Relaxed structures from a DFT study of cleavage through a sheet of Ge on Si sites in the (110) plane of Si (Fd-3m); 1.19 Ge per nm² or 1 per 4 primitive cells of the plane, neutral cell, cut between atomic planes 1.92 Å apart

They can include metastable forms, forms that only their symmetry keeps from distorting, and reference structures, such as a clean host or a free molecule. Many lattices were held, and may come from another functional. Learned potentials proposed many of the starting structures, and made any amorphous part.

A slab (18 Si atoms), relaxed in r2SCAN with the first 6 atoms held:
18
Lattice="3.8467 0 0 0 5.44 0 0 0 27.9" pbc="T T F"
Si 1.923 2.72 12.02
Si 0 4.08 12.02
Si 0 0 13.943
Si 1.923 1.36 13.943
Si 1.923 2.72 15.867
Si 0 4.08 15.867
Si 0 0.094 6.448
Si 1.923 1.266 6.448
Si 1.923 2.753 8.188
Si 0 4.047 8.188
Si 0 0.006 10.095
Si 1.923 1.354 10.095
Si 0 0.006 17.792
Si 1.923 1.354 17.792
Si 1.923 2.753 19.699
Si 0 4.047 19.699
Si 0 0.094 21.439
Si 1.923 1.266 21.439

A slab (18 Si atoms), relaxed in r2SCAN with the first 4 atoms held:
18
Lattice="3.8467 0 0 0 5.44 0 0 0 29.8" pbc="T T F"
Si 0 0 13.943
Si 1.923 1.36 13.943
Si 1.923 2.72 15.867
Si 0 4.08 15.867
Si 0 1.005 7.116
Si 1.923 2.523 7.987
Si 0 4.149 8.049
Si 1.923 1.378 10.084
Si 0 5.421 10.073
Si 1.923 2.718 12.018
Si 0 4.077 12.02
Si 0 0.003 17.79
Si 1.923 1.362 17.792
Si 1.923 2.702 19.726
Si 0 4.099 19.737
Si 1.923 1.557 21.823
Si 0 5.371 21.761
Si 0 3.075 22.694

A slab (18 Si atoms, net moment 3.2 μB), relaxed in r2SCAN with the first 6 atoms held:
18
Lattice="3.8467 0 0 0 5.44 0 0 0 27.9" pbc="T T F"
Si 1.923 2.72 12.02
Si 0 4.08 12.02
Si 0 0 13.943
Si 1.923 1.36 13.943
Si 1.923 2.72 15.867
Si 0 4.08 15.867
Si 0 0.048 6.308
Si 1.923 1.312 6.308
Si 1.923 2.727 8.173
Si 0 4.073 8.173
Si 0 0.002 10.094
Si 1.923 1.358 10.094
Si 0 0.002 17.793
Si 1.923 1.358 17.793
Si 1.923 2.727 19.714
Si 0 4.073 19.714
Si 0 0.048 21.579
Si 1.923 1.312 21.579

A slab (18 Si atoms, net moment 1.7 μB), relaxed in r2SCAN with the first 4 atoms held:
18
Lattice="3.8467 0 0 0 5.44 0 0 0 29.8" pbc="T T F"
Si 0 0 13.943
Si 1.923 1.36 13.943
Si 1.923 2.72 15.867
Si 0 4.08 15.867
Si 0 1.134 7.057
Si 1.923 2.553 7.97
Si 0 4.251 8.027
Si 1.923 1.385 10.072
Si 0 5.427 10.093
Si 1.923 2.72 12.015
Si 0 4.08 12.025
Si 0 0 17.785
Si 1.923 1.36 17.795
Si 1.923 2.695 19.738
Si 0 4.093 19.717
Si 1.923 1.527 21.84
Si 0 5.269 21.783
Si 0 2.946 22.753

A slab (18 Si atoms), relaxed in r2SCAN with the first 6 atoms held:
18
Lattice="3.8467 0 0 0 5.44 0 0 0 27.9" pbc="T T F"
Si 1.921 2.723 12.02
Si 3.845 4.083 12.02
Si 3.845 0.003 13.943
Si 1.921 1.363 13.943
Si 1.921 2.723 15.866
Si 3.845 4.083 15.866
Si 1.933 1.515 6.068
Si 0.011 0.393 6.758
Si 1.918 2.697 8.128
Si 3.842 4.034 8.189
Si 0 0.015 10.101
Si 1.923 1.375 10.084
Si 1.92 1.351 17.785
Si 3.843 5.43 17.803
Si 1.924 2.772 19.697
Si 0.002 4.108 19.758
Si 1.908 0.972 21.128
Si 3.834 5.29 21.818

A slab (72 Si atoms), relaxed in r2SCAN with the first 24 atoms held:
72
Lattice="7.6933 -5.44 0 7.6933 5.44 0 0 0 27.9" pbc="T T F"
Si 5.768 -2.718 12.02
Si 9.615 -2.718 12.02
Si 3.845 -1.358 12.02
Si 7.692 -1.358 12.02
Si 11.538 -1.358 12.02
Si 5.768 2.722 12.02
Si 9.615 2.722 12.02
Si 7.692 4.082 12.02
Si 7.692 -5.438 13.943
Si 5.768 -4.078 13.943
Si 9.615 -4.078 13.943
Si 3.845 0.002 13.943
Si 7.692 0.002 13.943
Si 11.538 0.002 13.943
Si 5.768 1.362 13.943
Si 9.615 1.362 13.943
Si 5.768 -2.718 15.866
Si 9.615 -2.718 15.866
Si 3.845 -1.358 15.866
Si 7.692 -1.358 15.866
Si 11.538 -1.358 15.866
Si 5.768 2.722 15.866
Si 9.615 2.722 15.866
Si 7.692 4.082 15.866
Si 5.772 -3.929 6.061
Si 9.619 -3.933 6.071
Si 5.772 1.513 6.059
Si 9.618 1.511 6.061
Si 7.693 -5.039 6.766
Si 3.853 0.402 6.766
Si 7.695 0.403 6.763
Si 11.542 0.403 6.763
Si 5.767 -2.748 8.122
Si 9.613 -2.742 8.123
Si 5.766 2.691 8.122
Si 9.614 2.693 8.121
Si 3.845 -1.407 8.19
Si 7.689 -1.404 8.19
Si 11.538 -1.405 8.19
Si 7.69 4.032 8.19
Si 7.692 -5.428 10.099
Si 5.769 -4.066 10.084
Si 9.615 -4.065 10.083
Si 3.845 0.012 10.099
Si 7.692 0.012 10.1
Si 11.539 0.012 10.099
Si 5.768 1.373 10.084
Si 9.615 1.374 10.083
Si 3.845 -0.011 17.803
Si 7.691 -0.01 17.802
Si 11.538 -0.01 17.803
Si 1.922 1.352 17.787
Si 5.768 1.352 17.787
Si 9.614 1.352 17.786
Si 13.461 1.352 17.786
Si 7.692 5.431 17.802
Si 5.771 -2.672 19.696
Si 9.615 -2.669 19.696
Si 5.77 2.772 19.696
Si 9.615 2.769 19.696
Si 3.847 -1.334 19.762
Si 7.693 -1.328 19.763
Si 11.54 -1.329 19.765
Si 7.694 4.113 19.763
Si 1.913 0.962 21.12
Si 5.767 0.963 21.12
Si 9.611 0.961 21.122
Si 13.458 0.961 21.122
Si 3.841 -0.143 21.815
Si 7.688 -0.147 21.825
Si 11.535 -0.147 21.825
Si 7.688 5.291 21.827

A slab (1 Ge and 71 Si atoms), relaxed in r2SCAN with the first 24 atoms held:
72
Lattice="7.6933 -5.44 0 7.6933 5.44 0 0 0 27.9" pbc="T T F"
Si 5.769 -2.72 12.02
Si 9.615 -2.72 12.02
Si 3.845 -1.36 12.02
Si 7.692 -1.36 12.02
Si 11.539 -1.36 12.02
Si 5.769 2.72 12.02
Si 9.615 2.72 12.02
Si 7.692 4.08 12.02
Si 5.769 -4.08 13.943
Si -0.001 0 13.943
Si 3.845 0 13.943
Si 7.692 0 13.943
Si 11.539 0 13.943
Si 1.922 1.36 13.943
Si 5.769 1.36 13.943
Si 9.615 1.36 13.943
Si 5.769 -2.72 15.867
Si 9.615 -2.72 15.867
Si 3.845 -1.36 15.867
Si 7.692 -1.36 15.867
Si 11.539 -1.36 15.867
Si 5.769 2.72 15.867
Si 9.615 2.72 15.867
Si 7.692 4.08 15.867
Si 5.768 -3.926 6.063
Si 9.615 -3.927 6.066
Si 5.769 1.514 6.063
Si 9.615 1.513 6.065
Si 7.691 -5.035 6.769
Si 3.846 0.405 6.769
Si 7.691 0.405 6.767
Si 11.539 0.405 6.767
Si 5.769 -2.746 8.124
Si 9.615 -2.744 8.126
Si 5.768 2.694 8.124
Si 9.615 2.696 8.125
Si 3.846 -1.404 8.191
Si 7.692 -1.403 8.191
Si 11.539 -1.403 8.191
Si 7.691 4.036 8.191
Si 7.692 -5.428 10.102
Si 5.769 -4.065 10.082
Si 9.615 -4.066 10.082
Si 3.846 0.012 10.102
Si 7.692 0.013 10.103
Si 11.539 0.013 10.103
Si 5.768 1.375 10.082
Si 9.615 1.374 10.082
Si 7.701 -5.421 17.775
Si 9.615 -4.06 17.809
Si 3.836 0.019 17.775
Si 7.693 -0.028 17.82
Si 11.538 -0.028 17.82
Si 9.615 1.328 17.769
Si 5.779 1.363 17.798
Si 13.451 1.363 17.798
Si 5.76 -2.643 19.696
Si 3.794 -1.367 19.69
Si 9.615 2.675 19.71
Si 5.777 2.797 19.696
Si 7.743 4.073 19.69
Si 9.615 -2.797 19.804
Si 7.712 -1.321 19.808
Si 11.518 -1.321 19.808
Si 7.809 -5.077 21.235
Si 3.729 0.363 21.235
Si 9.615 0.883 21.189
Si 5.912 1.017 21.169
Si 13.319 1.017 21.169
Si 7.721 -0.239 21.948
Si 11.509 -0.239 21.948
Ge 9.615 -3.733 22.138

A slab (1 Ge and 71 Si atoms), relaxed in r2SCAN with the first 24 atoms held:
72
Lattice="7.6933 -5.44 0 7.6933 5.44 0 0 0 27.9" pbc="T T F"
Si 5.768 -2.72 12.02
Si 9.615 -2.72 12.02
Si 3.845 -1.36 12.02
Si 7.692 -1.36 12.02
Si 11.538 -1.36 12.02
Si 5.768 2.72 12.02
Si 9.615 2.72 12.02
Si 7.692 4.08 12.02
Si 9.615 -4.08 13.943
Si 3.845 0 13.943
Si 7.692 0 13.943
Si 11.538 0 13.943
Si 15.385 0 13.943
Si 5.768 1.36 13.943
Si 9.615 1.36 13.943
Si 13.462 1.36 13.943
Si 5.768 -2.72 15.867
Si 9.615 -2.72 15.867
Si 3.845 -1.36 15.867
Si 7.692 -1.36 15.867
Si 11.538 -1.36 15.867
Si 5.768 2.72 15.867
Si 9.615 2.72 15.867
Si 7.692 4.08 15.867
Si 5.768 -3.931 6.062
Si 9.615 -3.932 6.062
Si 5.768 1.509 6.062
Si 9.615 1.509 6.062
Si 7.692 -5.039 6.763
Si 3.845 0.401 6.763
Si 7.692 0.401 6.763
Si 11.538 0.401 6.763
Si 5.768 -2.748 8.122
Si 9.615 -2.748 8.122
Si 5.768 2.692 8.122
Si 9.615 2.692 8.122
Si 3.845 -1.406 8.19
Si 7.692 -1.406 8.19
Si 11.538 -1.406 8.19
Si 7.692 4.034 8.19
Si 7.692 -5.429 10.1
Si 5.768 -4.067 10.083
Si 9.615 -4.067 10.083
Si 3.845 0.011 10.1
Si 7.692 0.011 10.1
Si 11.538 0.011 10.1
Si 5.768 1.373 10.083
Si 9.615 1.373 10.083
Si 3.847 -0.014 17.806
Si 7.692 -0.013 17.804
Si 11.538 -0.013 17.804
Si 1.922 1.347 17.781
Si 5.769 1.348 17.784
Si 13.461 1.348 17.784
Si 9.615 1.351 17.791
Si 7.69 5.426 17.806
Si 5.773 -2.685 19.698
Si 9.615 -2.673 19.678
Si 5.763 2.755 19.698
Si 9.615 2.777 19.699
Si 3.856 -1.331 19.77
Si 7.693 -1.335 19.764
Si 11.537 -1.335 19.764
Si 7.681 4.109 19.77
Si 5.777 0.947 21.129
Si 13.453 0.947 21.129
Si 9.615 0.963 21.114
Ge 1.922 0.95 21.184
Si 7.704 -0.149 21.821
Si 11.526 -0.149 21.821
Si 3.894 -0.205 21.871
Si 7.642 5.235 21.871

A slab (1 Ge and 71 Si atoms, net moment 1.1 μB), relaxed in r2SCAN with the first 24 atoms held:
72
Lattice="7.6933 -5.44 0 7.6933 5.44 0 0 0 27.9" pbc="T T F"
Si 5.769 -2.72 12.02
Si 9.615 -2.72 12.02
Si 3.845 -1.36 12.02
Si 7.692 -1.36 12.02
Si 11.539 -1.36 12.02
Si 5.769 2.72 12.02
Si 9.615 2.72 12.02
Si 7.692 4.08 12.02
Si 5.769 -4.08 13.943
Si -0.001 0 13.943
Si 3.845 0 13.943
Si 7.692 0 13.943
Si 11.539 0 13.943
Si 1.922 1.36 13.943
Si 5.769 1.36 13.943
Si 9.615 1.36 13.943
Si 5.769 -2.72 15.867
Si 9.615 -2.72 15.867
Si 3.845 -1.36 15.867
Si 7.692 -1.36 15.867
Si 11.539 -1.36 15.867
Si 5.769 2.72 15.867
Si 9.615 2.72 15.867
Si 7.692 4.08 15.867
Si 5.768 -3.923 6.062
Si 9.615 -3.925 6.065
Si 5.769 1.517 6.062
Si 9.615 1.516 6.063
Si 7.691 -5.034 6.767
Si 3.846 0.406 6.767
Si 7.691 0.406 6.767
Si 11.539 0.406 6.767
Si 5.769 -2.745 8.125
Si 9.615 -2.743 8.126
Si 5.768 2.695 8.125
Si 9.615 2.696 8.125
Si 3.846 -1.404 8.191
Si 7.692 -1.403 8.19
Si 11.539 -1.403 8.19
Si 7.691 4.036 8.191
Si 7.692 -5.428 10.102
Si 5.769 -4.066 10.082
Si 9.615 -4.066 10.082
Si 3.845 0.012 10.102
Si 7.692 0.013 10.103
Si 11.539 0.013 10.103
Si 5.768 1.374 10.082
Si 9.615 1.374 10.082
Si 7.701 -5.42 17.775
Si 9.615 -4.058 17.811
Si 3.836 0.02 17.775
Si 7.694 -0.028 17.818
Si 11.536 -0.028 17.818
Si 9.615 1.329 17.768
Si 5.781 1.36 17.798
Si 13.45 1.36 17.798
Si 5.758 -2.642 19.697
Si 3.796 -1.366 19.689
Si 9.615 2.679 19.706
Si 5.779 2.798 19.697
Si 7.741 4.074 19.689
Si 9.615 -2.789 19.803
Si 7.714 -1.328 19.801
Si 11.517 -1.328 19.801
Si 7.807 -5.09 21.249
Si 3.731 0.35 21.249
Si 9.615 0.894 21.193
Si 5.913 1.02 21.169
Si 13.318 1.02 21.169
Si 7.719 -0.234 21.936
Si 11.512 -0.234 21.936
Ge 9.615 -3.733 22.131

A slab (1 Ge and 71 Si atoms), relaxed in r2SCAN with the first 24 atoms held:
72
Lattice="7.6933 -5.44 0 7.6933 5.44 0 0 0 27.9" pbc="T T F"
Si 5.768 -2.72 12.02
Si 9.615 -2.72 12.02
Si 3.845 -1.36 12.02
Si 7.692 -1.36 12.02
Si 11.538 -1.36 12.02
Si 5.768 2.72 12.02
Si 9.615 2.72 12.02
Si 7.692 4.08 12.02
Si 9.615 -4.08 13.943
Si 3.845 0 13.943
Si 7.692 0 13.943
Si 11.538 0 13.943
Si 15.385 0 13.943
Si 5.768 1.36 13.943
Si 9.615 1.36 13.943
Si 13.462 1.36 13.943
Si 5.768 -2.72 15.867
Si 9.615 -2.72 15.867
Si 3.845 -1.36 15.867
Si 7.692 -1.36 15.867
Si 11.538 -1.36 15.867
Si 5.768 2.72 15.867
Si 9.615 2.72 15.867
Si 7.692 4.08 15.867
Si 5.768 -3.932 6.063
Si 9.615 -3.932 6.063
Si 5.768 1.508 6.063
Si 9.615 1.508 6.063
Si 7.691 -5.041 6.765
Si 3.845 0.399 6.765
Si 7.692 0.399 6.765
Si 11.538 0.399 6.764
Si 5.768 -2.749 8.122
Si 9.615 -2.749 8.123
Si 5.768 2.691 8.123
Si 9.615 2.691 8.122
Si 3.845 -1.408 8.191
Si 7.691 -1.408 8.19
Si 11.538 -1.408 8.19
Si 7.692 4.032 8.19
Si 7.691 -5.43 10.099
Si 5.768 -4.068 10.084
Si 9.615 -4.068 10.084
Si 3.845 0.01 10.1
Si 7.692 0.01 10.099
Si 11.538 0.01 10.1
Si 5.768 1.372 10.084
Si 9.615 1.372 10.084
Si 3.845 -0.017 17.806
Si 7.687 -0.015 17.805
Si 11.538 -0.001 17.797
Si 9.609 1.349 17.782
Si 13.467 1.349 17.782
Si 1.924 1.351 17.791
Si 5.765 1.351 17.791
Si 7.696 5.425 17.805
Si 5.768 -2.694 19.701
Si 9.622 -2.659 19.695
Si 9.615 2.746 19.701
Si 5.761 2.781 19.695
Si 3.845 -1.349 19.76
Si 7.686 -1.337 19.768
Si 11.538 -1.304 19.759
Si 7.697 4.103 19.768
Si 1.929 0.967 21.109
Si 5.761 0.967 21.109
Si 9.615 0.953 21.156
Si 13.461 0.953 21.156
Si 3.845 -0.144 21.805
Si 7.675 -0.141 21.82
Si 7.708 5.299 21.82
Ge 11.538 -0.227 21.988

A periodic cell of the crystal with a sheet of the guest (1 Ge and 71 Si atoms), relaxed in r2SCAN with its height free:
72
Lattice="7.6933 -5.44 0 7.6933 5.44 0 -1.9233 -2.72 17.3238" pbc="T T T"
Si 7.698 -5.448 0.96
Si 5.772 -4.101 0.983
Si 9.615 -4.076 0.957
Si 3.843 0.005 0.959
Si 7.699 0.005 0.959
Si 11.538 -0.008 0.959
Si 5.772 1.359 0.953
Si 9.622 1.364 0.957
Si 5.771 -2.722 2.889
Si 9.614 -2.722 2.885
Si 3.849 -1.36 2.88
Si 7.694 -1.36 2.88
Si 11.539 -1.366 2.881
Si 5.771 2.717 2.88
Si 9.621 2.718 2.885
Si 7.698 4.075 2.882
Si 7.694 -5.444 4.806
Si 5.772 -4.082 4.81
Si 9.617 -4.084 4.805
Si 3.849 -0.002 4.806
Si 7.694 -0.002 4.805
Si 11.542 -0.004 4.805
Si 5.772 1.359 4.804
Si 9.62 1.356 4.805
Si 1.925 -2.723 6.73
Si 5.772 -2.723 6.734
Si 9.618 -2.723 6.729
Si 0.002 -1.363 6.729
Si 3.849 -1.362 6.728
Si 7.695 -1.362 6.728
Si 11.542 -1.363 6.726
Si 5.771 2.717 6.73
Si 11.541 -0.002 8.649
Si 7.695 -5.443 8.654
Si 5.772 -4.083 8.655
Si 9.619 -4.083 8.652
Si 3.848 -0.003 8.653
Si 7.695 -0.003 8.653
Si 5.772 1.357 8.652
Si 9.619 1.358 8.653
Si 1.926 -2.722 10.578
Si 5.771 -2.722 10.579
Si 9.619 -2.723 10.577
Si 0.001 -1.364 10.576
Si 3.849 -1.361 10.576
Si 7.696 -1.363 10.575
Si 11.542 -1.361 10.571
Si 5.771 2.717 10.577
Si 3.848 -5.442 12.494
Si 7.692 -5.442 12.498
Si 1.926 -4.08 12.501
Si 5.771 -4.08 12.502
Si 9.616 -4.085 12.498
Si 3.848 -0.003 12.503
Si 7.698 -0.002 12.498
Si 5.774 1.355 12.498
Si 1.92 -2.715 14.424
Si 5.777 -2.716 14.425
Si 9.615 -2.727 14.423
Si -0.002 -1.356 14.423
Si 3.849 -1.36 14.427
Si 7.699 -1.356 14.423
Si 11.542 -1.381 14.397
Si 5.775 2.712 14.423
Ge 3.848 -5.442 16.352
Si 7.702 -5.44 16.353
Si 1.897 -4.059 16.352
Si 5.8 -4.06 16.353
Si 9.623 -4.08 16.352
Si 3.848 -0.002 16.353
Si 7.688 0 16.353
Si 5.767 1.36 16.352
